Relaxed point defects in Ta5Ru6Rh (Immm)

Each is one defect in a periodic cell, named by the atoms that it adds and removes. Nearby atoms may have rearranged, and its site needn't be the most stable one. Unless it was free, the lattice is the bulk crystal's, which may come from another functional.

Re in place of one Rh atom (ReRh4Ru30Ta25), relaxed in r2SCAN:
60
Lattice="6.3793 3.4271 -6.3534 6.3793 3.4271 6.3534 -4.2529 -13.7083 0" pbc="T T T"
Ta 4.275 -6.849 -4.57
Ta 4.231 0.002 -4.594
Ru 2.145 -8.666 -4.215
Ru 2.123 -5.02 -4.205
Ru 6.378 -1.846 -4.215
Ru 6.396 1.847 -4.209
Ta 4.258 -3.433 -4.053
Ta 2.129 -6.844 -2.297
Ta 6.415 -6.84 -2.314
Ta 2.131 0.002 -2.338
Ta 6.352 -0.009 -2.314
Ru 0.009 -8.431 -2.134
Ru 4.265 -8.396 -2.121
Ru 4.265 -5.256 -2.145
Ru 4.242 -1.611 -2.135
Ru 8.502 1.546 -2.12
Ru 4.244 1.585 -2.142
Ta 2.113 -3.427 -1.78
Ta 6.384 -3.425 -1.784
Ta 6.41 3.429 -1.757
Ru -2.13 -12.21 0.002
Rh -0.005 -10.279 0.003
Ru -2.118 -8.353 0.002
Ru 2.152 -8.318 0.001
Ta 0.004 -6.849 0.001
Ta 4.275 -6.811 0.001
Ru 2.129 -5.35 0.002
Ru 6.411 -5.351 0.001
Rh 0.014 -3.427 0.002
Rh 4.263 -3.442 0.003
Rh 8.505 -3.407 0.002
Ru 2.137 -1.494 0.001
Ru 6.354 -1.498 0.001
Ta 0.026 -0.003 0.001
Ta 4.236 0.01 0.001
Ta 8.492 -0.042 0.001
Ru 6.392 1.471 0.001
Ru 10.611 1.468 0.001
Re 8.51 3.429 0.003
Ru 10.629 5.387 0.001
Ta 2.114 -3.427 1.783
Ta 6.384 -3.425 1.787
Ta 6.41 3.429 1.76
Ru 0.009 -8.43 2.137
Ru 4.265 -8.395 2.124
Ru 4.265 -5.257 2.148
Ru 4.242 -1.61 2.138
Ru 8.502 1.546 2.123
Ru 4.244 1.584 2.145
Ta 2.129 -6.844 2.3
Ta 6.415 -6.84 2.316
Ta 2.13 0.002 2.34
Ta 6.352 -0.009 2.317
Ta 4.258 -3.432 4.056
Ru 2.145 -8.666 4.218
Ru 2.123 -5.02 4.207
Ru 6.378 -1.846 4.218
Ru 6.397 1.847 4.212
Ta 4.275 -6.849 4.573
Ta 4.231 0.002 4.597
